Crystal record: Hf2Pt6C (Fm-3m)

Hf2Pt6C was built from Hf2Rh6C (Fm-3m; itself a constructed crystal) by replacing Rh by Pt.

How was it computed?
VASP relaxed the cell in PBEsol, with PBE PAW potentials (C, Hf_pv, Pt), a 520 eV cutoff, Gaussian smearing of 0.1 eV. That geometry also served for the hybrid HSE06 (VASP). A copy was also relaxed with the machine-learned potential PET-OMat-S.

Computing times, on virtual CPUs of a shared Intel Xeon server
Method | k-points | One run
PBEsol (VASP) | 7×7×7 | 91 s on 1 CPU
HSE06 (VASP) | 6×6×6 | 8.8 min on 16 CPUs
PET-OMat-S | n/a | under 1 s on 1 CPU
One run is the wall time to compute the 9-atom cell from scratch, at fixed geometry with those k-points, plus any analysis of its bands, orbitals and charges, which differs between methods. HSE06 (VASP) takes its exact exchange from every second k-point along each axis.

A machine-learned potential finds that this structure, once disturbed, distorts and gains at least 167 meV per atom. PBEsol: This metal's shear constants change too much with the k-mesh or smearing to give. The formation energy's elemental references include diamond-cubic C. HSE06 tends to make a metal's bands too wide and its moments too large, so a GGA is often nearer to measurement. The density of states is a broadened average over interpolated bands, and can be 20% or more from the value at the Fermi level itself.

Where are the atoms?
The crystal is cubic (Fm-3m). Its primitive cell in POSCAR format:
Hf2Pt6C
1.0
0 4.0906 4.0906
4.0906 0 4.0906
4.0906 4.0906 0
C Pt Hf
1 6 2
Direct
0 0 0
0.7437 0.2563 0.2563
0.2563 0.7437 0.7437
0.2563 0.7437 0.2563
0.7437 0.2563 0.7437
0.2563 0.2563 0.7437
0.7437 0.7437 0.2563
0.25 0.25 0.25
0.75 0.75 0.75

What is known of its stability?
At 0 K, PBEsol finds it unstable against strain.

What does the calculation predict?
Method | Formation energy (eV/atom) | Volume per atom (Å³) | Density of states at E_F (states/eV per atom) | Highest phonon at Γ (cm⁻¹)
PBEsol | −0.458 | 15.21 | 0.70 | 462
HSE06 | n/a | n/a | 0.45 | n/a
PET-OMat-S | −0.474 | 15.73 | n/a | 429

It has no band gap in PBEsol, and the states at the Fermi level are mainly Pt d and Hf d. It has none in HSE06 either.